Relaxed point defects in Cs3In2Sb3 (Cmcm)

Each is one defect in a periodic cell, named by the atoms that it adds and removes. Nearby atoms may have rearranged, and its site needn't be the most stable one. Unless it was free, the lattice is the bulk crystal's, which may come from another functional.

Sb in place of one Cs atom (Cs17In12Sb19, charge -1, atomic moments summing to 0.4 μB), relaxed in r2SCAN:
48
Lattice="-7.3741 -7.8648 0 7.3741 -7.8648 0 0 0 16.954" pbc="T T T"
Sb -2.373 -5.656 0.684
Sb 2.364 -5.65 0.686
Sb 0.009 -13.329 1.122
In -2.591 -12.037 1.415
In 2.594 -12.027 1.416
In -0.011 -4.147 1.548
Cs -0.005 -8.924 1.742
Cs -5.009 -8.715 1.927
Cs 5 -8.686 1.927
Sb 0.004 -12.668 4.235
Sb -2.308 -10.96 4.234
Sb 2.308 -10.953 4.234
Cs -2.485 -5.845 4.234
Cs 2.458 -5.823 4.232
Sb -0.023 -2.905 4.234
Cs -5.006 -8.718 6.539
Cs 5.001 -8.685 6.539
Cs -0.005 -8.925 6.725
In -0.013 -4.149 6.921
In -2.589 -12.042 7.053
In 2.597 -12.027 7.054
Sb 0.012 -13.33 7.348
Sb -2.372 -5.66 7.782
Sb 2.362 -5.652 7.779
Sb -2.558 -10.147 9.208
Sb 2.568 -10.137 9.213
Sb -0.004 -2.283 9.174
In 0.014 -11.684 9.941
In -2.412 -3.792 10.042
In 2.417 -3.786 10.038
Cs -4.998 -6.825 10.321
Cs 5.019 -6.805 10.315
Cs 0.006 -7.013 10.44
Sb 0.014 -12.725 12.711
Cs -2.494 -9.991 12.709
Cs 2.509 -9.983 12.712
Sb -2.448 -5.088 12.711
Sb 2.45 -5.08 12.71
Cs -0.001 -2.167 12.71
Cs 0.008 -7.009 14.983
Cs -5 -6.823 15.1
Cs 5.018 -6.804 15.107
In -2.413 -3.79 15.378
In 2.418 -3.784 15.382
In 0.015 -11.683 15.482
Sb -2.558 -10.145 16.211
Sb 2.568 -10.137 16.212
Sb -0.004 -2.283 16.247

Sb in place of one Cs atom (Cs17In12Sb19, charge -3, atomic moments summing to 0.4 μB), loosely relaxed in r2SCAN:
48
Lattice="-7.3741 -7.8648 0 7.3741 -7.8648 0 0 0 16.954" pbc="T T T"
Sb -0.015 -13.429 0.673
Sb -2.493 -5.435 0.662
Sb 2.448 -5.382 0.665
In 2.35 -11.868 1.439
In -2.387 -11.84 1.401
In -0.047 -3.995 1.464
Cs -4.864 -8.767 1.769
Cs 4.789 -8.709 1.818
Sb 0.167 -9.371 3.143
Sb -2.257 -10.557 4.058
Cs -2.225 -5.975 4.111
Cs -0.045 -13.622 4.234
Sb 2.485 -10.734 4.208
Cs 2.414 -5.687 4.162
Sb -0.05 -2.716 4.202
Cs -4.857 -8.936 6.61
Cs 4.889 -8.624 6.575
Cs -0.022 -8.717 6.844
In -2.393 -12.329 6.914
In -0.147 -4.086 6.902
In 2.481 -12.002 7.031
Sb -2.526 -5.61 7.712
Sb 2.161 -5.59 7.704
Sb 0.298 -13.618 7.799
Sb -2.435 -10.361 9.122
Sb 2.507 -10.088 9.204
Sb -0.089 -2.226 9.153
In 2.345 -3.786 9.934
In 0.098 -11.702 9.959
In -2.467 -3.774 10.019
Cs 4.875 -6.761 10.282
Cs -4.809 -7.136 10.478
Cs -0.085 -7.004 10.475
Cs -2.444 -10.146 12.617
Sb 0.055 -12.956 12.669
Cs 2.439 -10.011 12.685
Sb -2.444 -5.009 12.731
Sb 2.363 -5.021 12.679
Cs -0.035 -2.095 12.663
Cs -4.872 -6.897 15.037
Cs 4.853 -6.821 15.025
Cs -0.017 -7.021 15.341
In 2.433 -3.615 15.339
In 0.023 -11.558 15.358
In -2.489 -3.626 15.377
Sb -2.426 -10.056 16.105
Sb 2.436 -10.02 16.163
Sb -0.051 -2.129 16.165

Cs in place of one Sb atom (Cs19In12Sb17, charge +2), relaxed in r2SCAN:
48
Lattice="-7.3741 -7.8648 0 7.3741 -7.8648 0 0 0 16.954" pbc="T T T"
Cs -0.042 -14.145 0.212
Sb -2.284 -5.554 0.769
Sb 2.318 -5.571 0.755
In 0.013 -3.98 1.679
In 2.615 -12.262 1.847
In -2.651 -12.188 1.833
Cs -4.713 -8.895 1.893
Cs 0.001 -8.925 1.866
Cs 4.691 -8.943 1.9
Cs -0.006 -13.765 4.276
Sb -2.512 -10.712 4.293
Sb 2.51 -10.724 4.293
Cs -2.316 -5.783 4.304
Cs 2.328 -5.785 4.301
Sb 0.013 -2.646 4.254
Cs -0.001 -8.876 6.64
Cs -4.887 -8.692 6.685
Cs 4.876 -8.704 6.68
In -2.516 -11.954 6.937
In 2.51 -11.947 6.935
In 0.002 -3.959 6.923
Sb -0.002 -13.323 7.751
Sb -2.387 -5.481 7.79
Sb 2.392 -5.492 7.79
Sb -2.494 -10.16 9.21
Sb 2.499 -10.168 9.221
Sb 0.002 -2.157 9.212
In 0.001 -11.545 10.023
In -2.374 -3.69 10.059
In 2.39 -3.688 10.051
Cs 0.008 -6.983 10.345
Cs -4.875 -6.782 10.309
Cs 4.892 -6.793 10.304
Sb 0.002 -12.852 12.672
Cs -2.622 -9.98 12.708
Cs 2.623 -9.996 12.722
Sb -2.344 -4.989 12.691
Sb 2.35 -4.984 12.683
Cs 0.009 -2.003 12.734
Cs -4.564 -6.867 14.831
Cs 4.562 -6.918 14.78
In -0.004 -11.311 14.991
Cs 0.006 -7.002 15.022
In -2.36 -3.827 15.378
In 2.38 -3.822 15.37
Sb 2.364 -10.597 16.348
Sb -2.38 -10.542 16.329
Sb 0.005 -2.205 16.3

Cs in place of one Sb atom (Cs19In12Sb17, charge +4), relaxed in r2SCAN:
48
Lattice="-7.3741 -7.8648 0 7.3741 -7.8648 0 0 0 16.954" pbc="T T T"
Sb -2.501 -5.663 0.628
Sb 2.504 -5.692 0.618
Sb 0.011 -13.163 0.771
In 0.009 -4.465 0.854
Cs -4.918 -8.576 1.525
Cs 4.934 -8.581 1.528
In -2.561 -11.861 1.574
In 2.562 -11.834 1.576
Cs -0.012 -8.907 1.83
Cs 0.003 -13.065 4.234
Sb -3.021 -10.636 4.23
Sb 3.013 -10.607 4.232
Cs -2.723 -6.271 4.231
Cs 2.695 -6.293 4.228
Cs 0.002 -2.924 4.232
Cs -0.014 -8.905 6.631
In -2.559 -11.856 6.887
In 2.556 -11.829 6.887
Cs -4.912 -8.57 6.945
Cs 4.925 -8.572 6.938
In 0.004 -4.471 7.635
Sb 0.008 -13.159 7.695
Sb -2.511 -5.658 7.845
Sb 2.505 -5.686 7.845
Sb -2.513 -10.178 9.222
Sb 2.519 -10.156 9.23
Sb 0.01 -2.248 9.26
In 0.009 -11.487 10.068
In -2.471 -3.777 10.128
In 2.491 -3.803 10.127
Cs -0.007 -7.155 10.517
Cs -5.031 -6.768 10.494
Cs 5.054 -6.78 10.492
Sb -0.005 -12.671 12.712
Cs -2.591 -9.901 12.712
Cs 2.588 -9.891 12.714
Sb -2.406 -5.1 12.713
Sb 2.407 -5.125 12.709
Cs 0.016 -2.144 12.711
Cs -0.008 -7.155 14.907
Cs -5.027 -6.769 14.934
Cs 5.054 -6.787 14.932
In -2.471 -3.781 15.298
In 2.495 -3.807 15.292
In 0.011 -11.488 15.355
Sb -2.511 -10.176 16.198
Sb 2.519 -10.154 16.194
Sb 0.015 -2.259 16.159

Cs in place of one Sb atom (Cs19In12Sb17, charge -2), relaxed in r2SCAN:
48
Lattice="-7.3741 -7.8648 0 7.3741 -7.8648 0 0 0 16.954" pbc="T T T"
Sb 2.761 -5.485 0.607
Sb -2.123 -5.587 0.776
Cs -0.354 -14.859 0.956
In -2.099 -11.752 1.354
In 0.208 -4.086 1.532
Cs 4.534 -9.452 1.835
In 2.483 -12.706 1.864
Cs 0.169 -8.783 1.854
Cs -4.683 -8.912 1.974
Cs -0.26 -13.262 4.206
Cs 2.685 -5.482 4.165
Sb 0.033 -2.707 4.165
Sb 2.458 -10.782 4.33
Cs -2.297 -5.835 4.305
Sb -2.423 -10.317 4.394
Cs 4.871 -8.803 6.584
Cs -4.984 -8.574 6.599
Cs 0.132 -8.713 6.678
In -2.446 -11.685 6.895
In 0.027 -3.965 6.862
In 2.428 -11.915 6.957
Sb -0.072 -13.352 7.679
Sb 2.491 -5.392 7.699
Sb -2.414 -5.444 7.8
Sb -2.447 -10.011 9.206
Sb 0.013 -2.193 9.187
Sb 2.454 -10.162 9.313
In 2.495 -3.62 10.017
In -0.082 -11.684 10.072
In -2.433 -3.676 10.092
Cs 4.849 -6.9 10.238
Cs -4.95 -6.786 10.321
Cs 0.07 -6.825 10.324
Cs -2.376 -9.898 12.638
Sb 2.427 -4.893 12.645
Sb -0.189 -12.988 12.69
Sb -2.402 -5.01 12.717
Cs -0.007 -2.027 12.707
Cs 2.241 -10.27 12.9
Cs 4.594 -7.197 14.664
Cs 0.144 -6.852 15.049
Cs -4.872 -6.745 15.036
In 2.622 -3.624 15.32
In -0.477 -12.091 15.531
In -2.464 -3.834 15.452
Sb -2.517 -9.816 16.081
Sb 0.043 -2.298 16.189
Sb 2.167 -10.917 16.438

Cs in place of one Sb atom (Cs19In12Sb17, charge -4), loosely relaxed in r2SCAN:
48
Lattice="-7.3741 -7.8648 0 7.3741 -7.8648 0 0 0 16.954" pbc="T T T"
Sb -2.369 -5.778 0.589
Sb 2.365 -5.776 0.594
Sb 0.003 -13.411 0.825
In -2.66 -12.069 1.439
In 2.662 -12.062 1.437
Cs -4.817 -8.523 1.566
Cs 4.83 -8.511 1.574
In -0.006 -4.223 1.563
Cs 0.005 -8.989 1.835
Cs 0.011 -12.837 4.237
Sb -2.961 -10.555 4.234
Sb 2.965 -10.554 4.234
Cs -2.333 -5.841 4.233
Cs 2.323 -5.838 4.232
Cs 0.004 -1.709 4.231
Cs 0.001 -8.993 6.632
Cs -4.818 -8.515 6.901
Cs 4.833 -8.507 6.891
In -0.008 -4.216 6.907
In -2.663 -12.066 7.029
In 2.66 -12.061 7.03
Sb -0.002 -13.408 7.647
Sb -2.368 -5.774 7.88
Sb 2.361 -5.773 7.874
Sb -2.557 -10.207 9.25
Sb 0.004 -2.264 9.192
Sb 2.569 -10.196 9.252
In 0.01 -11.54 9.911
In -2.347 -3.8 9.998
In 2.357 -3.805 9.999
Cs 0 -7.155 10.442
Cs -4.971 -6.86 10.486
Cs 4.98 -6.856 10.487
Sb 0.004 -12.788 12.712
Cs -2.545 -10.085 12.711
Cs 2.551 -10.078 12.712
Sb -2.403 -5.123 12.71
Sb 2.405 -5.127 12.711
Cs 0.006 -2.227 12.711
Cs -4.969 -6.865 14.932
Cs 4.979 -6.857 14.934
Cs 0.003 -7.152 14.982
In -2.35 -3.804 15.423
In 2.361 -3.805 15.426
In 0.016 -11.544 15.511
Sb -2.549 -10.211 16.17
Sb 2.571 -10.196 16.17
Sb 0.002 -2.271 16.231

Cs in place of one Sb atom (Cs19In12Sb17, charge +1, atomic moments summing to 0.4 μB), relaxed in r2SCAN:
48
Lattice="-7.3741 -7.8648 0 7.3741 -7.8648 0 0 0 16.954" pbc="T T T"
Cs -0.057 -14.19 0.22
Sb 2.33 -5.571 0.734
Sb -2.264 -5.542 0.751
In 0.029 -3.997 1.644
In 2.555 -12.389 1.892
In -2.573 -12.259 1.865
Cs 4.669 -8.977 1.906
Cs -4.697 -8.903 1.901
Cs 0.008 -8.943 1.88
Sb 0.011 -2.653 4.235
Cs -0.026 -13.669 4.28
Sb 2.519 -10.68 4.317
Sb -2.543 -10.635 4.33
Cs -2.318 -5.781 4.286
Cs 2.347 -5.773 4.278
Cs 0.002 -8.873 6.641
Cs 4.882 -8.701 6.645
Cs -4.905 -8.669 6.654
In -2.515 -11.908 6.929
In 2.498 -11.916 6.926
In 0.004 -3.955 6.903
Sb -0.007 -13.313 7.763
Sb -2.393 -5.473 7.777
Sb 2.4 -5.485 7.775
Sb 2.497 -10.155 9.239
Sb -2.502 -10.14 9.229
Sb 0.003 -2.153 9.202
In -0.006 -11.546 10.035
In -2.375 -3.688 10.049
In 2.39 -3.692 10.044
Cs 0.008 -6.982 10.333
Cs -4.875 -6.782 10.295
Cs 4.893 -6.798 10.286
Sb 0.002 -12.873 12.675
Cs -2.62 -9.984 12.726
Cs 2.618 -10.006 12.743
Sb -2.339 -4.981 12.685
Sb 2.344 -4.985 12.677
Cs 0.012 -1.984 12.719
Cs 4.561 -6.932 14.782
Cs -4.567 -6.869 14.86
In -0.012 -11.311 15
Cs 0.011 -7.014 15.059
In -2.345 -3.824 15.379
In 2.383 -3.817 15.373
Sb -2.385 -10.545 16.333
Sb 0.011 -2.187 16.275
Sb 2.359 -10.662 16.366

Cs in place of one Sb atom (Cs19In12Sb17, charge -1, atomic moments summing to 0.4 μB), loosely relaxed in r2SCAN:
48
Lattice="-7.3741 -7.8648 0 7.3741 -7.8648 0 0 0 16.954" pbc="T T T"
Sb 2.734 -5.465 0.622
Sb -2.139 -5.574 0.782
Cs -0.37 -14.809 0.888
In -2.187 -11.731 1.343
In 0.197 -4.067 1.557
Cs 4.535 -9.47 1.842
Cs 0.189 -8.762 1.838
In 2.5 -12.669 1.86
Cs -4.691 -8.907 1.973
Cs 2.642 -5.518 4.174
Sb 0.046 -2.696 4.185
Cs -0.204 -13.41 4.259
Sb 2.441 -10.82 4.329
Sb -2.413 -10.419 4.29
Cs -2.285 -5.83 4.309
Cs 4.853 -8.826 6.611
Cs -4.951 -8.611 6.603
Cs 0.132 -8.742 6.65
In -2.433 -11.726 6.873
In 0.025 -3.967 6.872
In 2.431 -11.942 6.963
Sb -0.088 -13.349 7.731
Sb 2.497 -5.388 7.701
Sb -2.413 -5.453 7.802
Sb -2.446 -10.006 9.178
Sb 0.005 -2.2 9.191
Sb 2.423 -10.201 9.314
In 2.499 -3.613 10.01
In -0.109 -11.659 10.094
In -2.436 -3.688 10.091
Cs 4.846 -6.906 10.264
Cs -4.957 -6.774 10.325
Cs 0.083 -6.813 10.311
Cs -2.381 -9.846 12.63
Sb 2.458 -4.875 12.65
Sb -0.136 -12.97 12.73
Sb -2.396 -5.01 12.711
Cs -0.001 -2.034 12.7
Cs 2.281 -10.242 12.918
Cs 4.605 -7.159 14.688
Cs 0.138 -6.807 15.045
Cs -4.872 -6.739 15.011
In 2.625 -3.619 15.316
In -2.462 -3.846 15.434
In -0.48 -11.958 15.532
Sb -2.528 -9.776 16.089
Sb 0.045 -2.329 16.174
Sb 2.172 -10.942 16.43

In in place of one Sb atom (Cs36In25Sb35, charge -2), relaxed in r2SCAN:
96
Lattice="-14.7482 0 0 0 15.7296 0 0 0 -16.954" pbc="T T T"
In -14.746 1.965 -16.208
Sb -9.794 2.288 -16.219
Sb -4.953 2.287 -16.219
Sb -12.306 10.156 -16.225
Sb -7.376 10.155 -16.228
Sb -2.448 10.156 -16.226
In -12.413 3.601 -15.353
In -2.344 3.598 -15.356
In -7.376 3.716 -15.378
In -9.839 11.619 -15.365
In -4.916 11.617 -15.365
In -0.003 11.653 -15.364
Cs -9.859 6.814 -15.083
Cs -4.886 6.812 -15.08
Cs 0.001 6.764 -15.078
Cs -12.232 14.786 -15.08
Cs -7.371 14.8 -15.098
Cs -2.506 14.79 -15.079
Cs -9.86 2.133 -12.716
Cs -4.895 2.134 -12.715
Cs -0.002 2.182 -12.722
Sb -7.376 5.025 -12.708
Sb -12.254 5.063 -12.68
Sb -2.493 5.06 -12.677
Cs -12.3 9.971 -12.713
Cs -7.374 9.974 -12.715
Cs -2.45 9.971 -12.712
Sb -9.83 12.906 -12.711
Sb -4.924 12.904 -12.71
Sb -0.002 12.936 -12.71
Cs -9.816 6.89 -10.325
Cs -4.933 6.885 -10.327
Cs -0.003 6.859 -10.339
Cs -12.292 14.797 -10.34
Cs -7.377 14.796 -10.343
Cs -2.461 14.795 -10.337
In -7.374 3.738 -10.071
In -12.291 3.794 -10.087
In -2.455 3.789 -10.085
In -9.832 11.627 -10.069
In -4.916 11.626 -10.067
In -0.001 11.631 -10.083
Sb -9.841 2.293 -9.197
Sb -4.911 2.29 -9.196
Sb 0.001 2.299 -9.225
Sb -12.29 10.168 -9.198
Sb -7.371 10.162 -9.191
Sb -2.456 10.168 -9.197
Sb -9.829 13.403 -7.75
Sb 0.001 13.395 -7.757
Sb -12.288 5.524 -7.736
Sb -7.371 5.506 -7.733
Sb -2.46 5.521 -7.737
Sb -4.918 13.401 -7.749
In 0 4.025 -6.879
In -9.844 4.051 -6.866
In -4.905 4.05 -6.866
In -12.288 11.934 -6.877
In -7.372 11.934 -6.872
In -2.455 11.933 -6.876
Cs -12.293 0.938 -6.623
Cs -7.374 0.936 -6.612
Cs -2.452 0.944 -6.624
Cs -14.743 8.761 -6.615
Cs -9.831 8.761 -6.607
Cs -4.905 8.762 -6.607
Sb -14.74 2.75 -4.271
Sb -9.814 2.754 -4.229
Sb -4.928 2.755 -4.228
Cs -12.308 5.646 -4.225
Cs -2.434 5.647 -4.227
Cs -7.372 5.667 -4.23
Sb -12.285 10.646 -4.241
Sb -7.369 10.634 -4.237
Sb -2.457 10.642 -4.242
Cs -14.746 13.592 -4.244
Cs -9.829 13.59 -4.236
Cs -4.91 13.589 -4.235
Cs -7.376 0.931 -1.862
Cs -2.499 0.944 -1.865
Cs -12.245 0.95 -1.863
Cs 0.001 8.719 -1.854
Cs -9.84 8.758 -1.851
Cs -4.913 8.751 -1.852
In -9.85 4.076 -1.562
In -4.898 4.077 -1.562
In -12.305 11.945 -1.591
In -7.369 11.931 -1.594
In -2.438 11.94 -1.592
In -0.002 3.849 -1.522
Sb -12.299 5.485 -0.721
Sb -7.375 5.542 -0.73
Sb -2.455 5.493 -0.722
Sb -9.828 13.392 -0.727
Sb -4.912 13.393 -0.727
Sb 0 13.461 -0.726
